Relaxed crystal structures

NiCoScF7 (C2/m), relaxed in r2SCAN+U:
{"group": "C2/m", "cell": {"a": 8.959, "b": 6.658, "c": 9.251, "beta": 106.32}, "sites": [["Ni", "4i", 0.0718, 0, 0.3686], ["Co", "4i", 0.1944, 0, 0.0257], ["Sc", "4i", 0.3613, 0, 0.7513], ["F", "4i", 0.0208, 0, 0.1422], ["F", "4i", 0.1365, 0, 0.5992], ["F", "4i", 0.4221, 0, 0.1312], ["F", "8j", 0.101, 0.2831, 0.3799], ["F", "8j", 0.2236, 0.3002, 0.1239]]}

NiCoScF7 (Cc), relaxed in r2SCAN+U:
{"group": "Cc", "cell": {"a": 12.626, "b": 5.147, "c": 7.439, "beta": 93.63}, "sites": [["Sc", "4a", 0, -0.0004, 0], ["Ni", "4a", 0.7919, 0.4963, 0.4196], ["Co", "4a", 0.2084, 0.5042, 0.5906], ["F", "4a", 0.0003, 0.8557, 0.2504], ["F", "4a", 0.9271, 0.3171, 0.4028], ["F", "4a", 0.0711, 0.6838, 0.6022], ["F", "4a", 0.8516, 0.831, 0.5264], ["F", "4a", 0.149, 0.1639, 0.4739], ["F", "4a", 0.7836, 0.3427, 0.672], ["F", "4a", 0.2186, 0.6675, 0.3374]]}

NiCoScF7 (P-1), relaxed in r2SCAN+U:
{"group": "P-1", "cell": {"a": 9.202, "b": 4.846, "c": 5.599, "alpha": 90.32, "beta": 89.19, "gamma": 74.73}, "sites": [["Ni", "1a", 0, 0, 0], ["Ni", "1g", 0, 0.5, 0.5], ["Sc", "2i", 0.309, 0.8408, 0.3065], ["Co", "2i", 0.2883, 0.3539, 0.8077], ["F", "2i", 0.0734, 0.6379, 0.8024], ["F", "2i", 0.0816, 0.7839, 0.3031], ["F", "2i", 0.2029, 0.2145, 0.4978], ["F", "2i", 0.2073, 0.0652, 1.0037], ["F", "2i", 0.3513, 0.4922, 0.1127], ["F", "2i", 0.3485, 0.6479, 0.6112], ["F", "2i", 0.5054, 0.91, 0.2508]]}

NiCoScF7 (P-1), relaxed in r2SCAN+U:
{"group": "P-1", "cell": {"a": 35.516, "b": 4.867, "c": 5.618, "alpha": 90.05, "beta": 88.42, "gamma": 89.98}, "sites": [["Ni", "1a", 0, 0, 0], ["Ni", "1g", 0, 0.5, 0.5], ["Ni", "2i", 0.0704, 0, 0.2991], ["Ni", "2i", 0.0705, 0.5006, 0.8004], ["Co", "2i", 0.1414, -0.0018, 0.6038], ["Ni", "2i", 0.1416, 0.4994, 0.1032], ["Co", "2i", 0.2139, -0.0053, 0.9131], ["Co", "2i", 0.2135, 0.5001, 0.4157], ["Sc", "2i", 0.2909, -0.0051, 0.2221], ["Co", "2i", 0.2884, 0.4978, 0.7194], ["Sc", "2i", 0.3946, -0.0005, 0.1017], ["Sc", "2i", 0.392, 0.4978, 0.6037], ["Sc", "1d", 0.5, 0, 0], ["Sc", "1h", 0.5, 0.5, 0.5], ["F", "2i", 0.02, 0.6864, 0.7938], ["F", "2i", 0.0201, 0.8127, 0.2927], ["F", "2i", 0.0503, 0.3127, 0.5071], ["F", "2i", 0.0505, 0.1868, 0.0058], ["F", "2i", 0.091, 0.6882, 0.0923], ["F", "2i", 0.0901, 0.8115, 0.5912], ["F", "2i", 0.1214, 0.3182, 0.8074], ["F", "2i", 0.1207, 0.1871, 0.3045], ["F", "2i", 0.1618, 0.6831, 0.3962], ["F", "2i", 0.1623, 0.81, 0.9008], ["F", "2i", 0.1926, 0.3155, 0.1131], ["F", "2i", 0.1933, 0.178, 0.613], ["F", "2i", 0.234, 0.6702, 0.7193], ["F", "2i", 0.2349, 0.8266, 0.2228], ["F", "2i", 0.2657, 0.3156, 0.4156], ["F", "2i", 0.2663, 0.176, 0.925], ["F", "2i", 0.3021, 0.6706, 0.0276], ["F", "2i", 0.3015, 0.8304, 0.5268], ["F", "2i", 0.341, 0.1515, 0.1539], ["F", "2i", 0.3399, 0.3524, 0.6538], ["F", "2i", 0.3775, 0.6747, 0.2954], ["F", "2i", 0.3783, 0.8322, 0.7959], ["F", "2i", 0.4086, 0.3329, 0.9125], ["F", "2i", 0.4085, 0.1695, 0.4111], ["F", "2i", 0.447, 0.858, 0.0511], ["F", "2i", 0.4462, 0.6318, 0.5514], ["F", "2i", 0.4849, 0.3319, 0.1902], ["F", "2i", 0.4852, 0.1668, 0.6902]]}

NiCoScF7 (P21/c), relaxed in r2SCAN+U:
{"group": "P2_1/c", "cell": {"a": 25.458, "b": 5.165, "c": 7.456, "beta": 85.41}, "sites": [["Sc", "4e", 0.0557, 0.7573, 0.2165], ["Sc", "4e", 0.1662, 0.2388, 0.6428], ["Co", "4e", 0.271, 0.7485, 0.0537], ["Co", "4e", 0.312, 0.2496, 0.2248], ["Ni", "4e", 0.4114, 0.7486, 0.6293], ["Ni", "4e", 0.4507, 0.2502, 0.7991], ["F", "4e", 0.0124, 0.0625, 0.3087], ["F", "4e", 0.0559, 0.6109, 0.4646], ["F", "4e", 0.0973, 0.0558, 0.6242], ["F", "4e", 0.1239, 0.5492, 0.7373], ["F", "4e", 0.1686, 0.109, 0.8952], ["F", "4e", 0.2026, 0.5737, 0.0407], ["F", "4e", 0.2396, 0.0869, 0.1672], ["F", "4e", 0.2764, 0.5861, 0.3057], ["F", "4e", 0.3082, 0.0898, 0.4734], ["F", "4e", 0.341, 0.5831, 0.609], ["F", "4e", 0.3829, 0.0764, 0.7479], ["F", "4e", 0.4147, 0.5847, 0.8802], ["F", "4e", 0.4469, 0.086, 0.0484], ["F", "4e", 0.4798, 0.5792, 0.1802]]}

NiCoScF7 (C2221), relaxed in r2SCAN+U:
{"group": "C222_1", "cell": {"a": 20.116, "b": 5.172, "c": 4.667}, "sites": [["Sc", "4a", 0.0726, 0, 0], ["Co", "4a", 0.3617, 0, 0], ["Ni", "4a", 0.7787, 0, 0], ["F", "4b", 0, 0.8583, 0.25], ["F", "8c", 0.0777, 0.317, 0.2379], ["F", "8c", 0.1462, 0.8416, 0.263], ["F", "8c", 0.2149, 0.3294, 0.2723]]}

NiCoScF7 (P21/c), relaxed in r2SCAN+U:
{"group": "P2_1/c", "cell": {"a": 10.201, "b": 4.836, "c": 10.435, "beta": 98.72}, "sites": [["Sc", "4e", 0.1448, -0.0028, 0.2764], ["Co", "4e", 0.2971, 0.0024, 0.5675], ["Ni", "4e", 0.4326, -0.0037, 0.8559], ["F", "4e", 0.8482, 0.3204, 0.0514], ["F", "4e", 0.0039, 0.2646, 0.3113], ["F", "4e", 0.1828, 0.2947, 0.6242], ["F", "4e", 0.3041, 0.2927, 0.8898], ["F", "4e", 0.4514, 0.3163, 0.1873], ["F", "4e", 0.5789, 0.3072, 0.4736], ["F", "4e", 0.7169, 0.2985, 0.7584]]}

NiCoScF7 (P21212), relaxed in r2SCAN+U:
{"group": "P2_12_12", "cell": {"a": 4.725, "b": 4.776, "c": 43.157}, "sites": [["Sc", "2a", 0, 0, 0.9808], ["Sc", "2b", 0, 0.5, 0.0876], ["Sc", "2b", 0, 0.5, 0.874], ["Sc", "2a", 0, 0, 0.1934], ["Co", "2a", 0, 0, 0.7685], ["Co", "2a", 0, 0, 0.2688], ["Co", "2a", 0, 0, 0.695], ["Co", "2a", 0, 0, 0.3416], ["Ni", "2a", 0, 0, 0.6228], ["Ni", "2a", 0, 0, 0.4125], ["Ni", "2a", 0, 0, 0.5526], ["Ni", "2a", 0, 0, 0.4825], ["F", "4c", 0.2471, 0.833, 0.0144], ["F", "4c", 0.2499, 0.3541, 0.0534], ["F", "4c", 0.2538, 0.8323, 0.0923], ["F", "4c", 0.2459, 0.3315, 0.1212], ["F", "4c", 0.2496, 0.8479, 0.1599], ["F", "4c", 0.265, 0.3153, 0.1991], ["F", "4c", 0.211, 0.8232, 0.2317], ["F", "4c", 0.2973, 0.3092, 0.2686], ["F", "4c", 0.2011, 0.8081, 0.3051], ["F", "4c", 0.3012, 0.3073, 0.3418], ["F", "4c", 0.2009, 0.8038, 0.3776], ["F", "4c", 0.3, 0.3044, 0.4123], ["F", "4c", 0.2, 0.8041, 0.4475], ["F", "4c", 0.3001, 0.3042, 0.4825]]}

NiCoScF7 (Cc), relaxed in r2SCAN+U+rVV10:
{"group": "Cc", "cell": {"a": 12.572, "b": 5.121, "c": 7.393, "beta": 93.53}, "sites": [["Sc", "4a", 0, -0.0007, 0], ["Ni", "4a", 0.7924, 0.4966, 0.4192], ["Co", "4a", 0.2077, 0.5042, 0.5907], ["F", "4a", 0.0004, 0.85, 0.2505], ["F", "4a", 0.9279, 0.3182, 0.3998], ["F", "4a", 0.0703, 0.6832, 0.6056], ["F", "4a", 0.8515, 0.832, 0.5274], ["F", "4a", 0.1492, 0.1633, 0.4729], ["F", "4a", 0.7844, 0.3418, 0.6718], ["F", "4a", 0.2177, 0.6685, 0.3374]]}

ScF3 (Pnma), no spin, relaxed in r2SCAN+U:
{"group": "Pnma", "cell": {"a": 5.511, "b": 6.611, "c": 4.67}, "sites": [["Sc", "4c", 0.3676, 0.25, 0.0353], ["F", "4c", 0.5452, 0.25, 0.6565], ["F", "8d", 0.1601, 0.0677, 0.3327]]}

NiCoScF7 (Pna21), relaxed in r2SCAN+U:
{"group": "Pna2_1", "cell": {"a": 5.519, "b": 4.732, "c": 17.066}, "sites": [["Sc", "4a", 0.5485, 0.0276, 0.251], ["Ni", "4a", 0.8375, -0.0113, 0.078], ["Co", "4a", 0.8444, -0.014, 0.4265], ["F", "4a", 0.7314, 0.6667, 0.2513], ["F", "4a", 0.3382, 0.3117, 0.1816], ["F", "4a", 0.3366, 0.3101, 0.3204], ["F", "4a", 0.5324, 0.8336, 0.1253], ["F", "4a", 0.5327, 0.839, 0.3767], ["F", "4a", 0.1352, 0.1873, 0.0353], ["F", "4a", 0.1511, 0.1822, 0.4713]]}

NiCoScF7 (P21/c), relaxed in r2SCAN+U:
{"group": "P2_1/c", "cell": {"a": 34.143, "b": 4.702, "c": 5.552, "beta": 94.73}, "sites": [["Ni", "4e", 0.0376, -0.0013, 0.8662], ["Co", "4e", 0.1143, -0.0001, 0.5928], ["Ni", "4e", 0.1909, 0.0018, 0.3192], ["Co", "4e", 0.2672, 0.9871, 0.0441], ["Sc", "4e", 0.3552, 0.0307, 0.7938], ["Sc", "4e", 0.4517, 0.967, 0.1083], ["F", "4e", 0.0152, 0.1939, 0.147], ["F", "4e", 0.0602, 0.8047, 0.5875], ["F", "4e", 0.0906, 0.1875, 0.8811], ["F", "4e", 0.1378, 0.8132, 0.304], ["F", "4e", 0.1683, 0.1951, 0.5984], ["F", "4e", 0.213, 0.8038, 0.0396], ["F", "4e", 0.2444, 0.1835, 0.3356], ["F", "4e", 0.2921, 0.8389, 0.7467], ["F", "4e", 0.3205, 0.3099, 0.5632], ["F", "4e", 0.3548, 0.6629, 0.9754], ["F", "4e", 0.3906, 0.3332, 0.6042], ["F", "4e", 0.4163, 0.6679, 0.2983], ["F", "4e", 0.4518, 0.3417, 0.9282], ["F", "4e", 0.4869, 0.6671, 0.3341]]}

NiCoScF7 (Pna21), relaxed in r2SCAN+U+rVV10:
{"group": "Pna2_1", "cell": {"a": 5.488, "b": 4.709, "c": 17.014}, "sites": [["Sc", "4a", 0.5465, 0.0276, 0.251], ["Ni", "4a", 0.8364, -0.0118, 0.078], ["Co", "4a", 0.8434, -0.0146, 0.4265], ["F", "4a", 0.7248, 0.6616, 0.2513], ["F", "4a", 0.3381, 0.3137, 0.1816], ["F", "4a", 0.3364, 0.3122, 0.3204], ["F", "4a", 0.5286, 0.836, 0.1254], ["F", "4a", 0.529, 0.8412, 0.3765], ["F", "4a", 0.1366, 0.1853, 0.0357], ["F", "4a", 0.1527, 0.1805, 0.4709]]}

NiCoScF7 (P21/c), relaxed in r2SCAN+U:
{"group": "P2_1/c", "cell": {"a": 12.645, "b": 5.172, "c": 7.446, "beta": 93.98}, "sites": [["Ni", "4e", 0.0993, 0.2493, 0.2931], ["Co", "4e", 0.1794, 0.7485, 0.6209], ["Sc", "4e", 0.3898, 0.236, 0.2126], ["F", "4e", 0.0415, 0.5782, 0.183], ["F", "4e", 0.1054, 0.094, 0.0418], ["F", "4e", 0.1694, 0.5807, 0.8736], ["F", "4e", 0.242, 0.0886, 0.7396], ["F", "4e", 0.317, 0.5748, 0.6093], ["F", "4e", 0.3861, 0.1089, 0.4659], ["F", "4e", 0.4709, 0.5537, 0.3044]]}
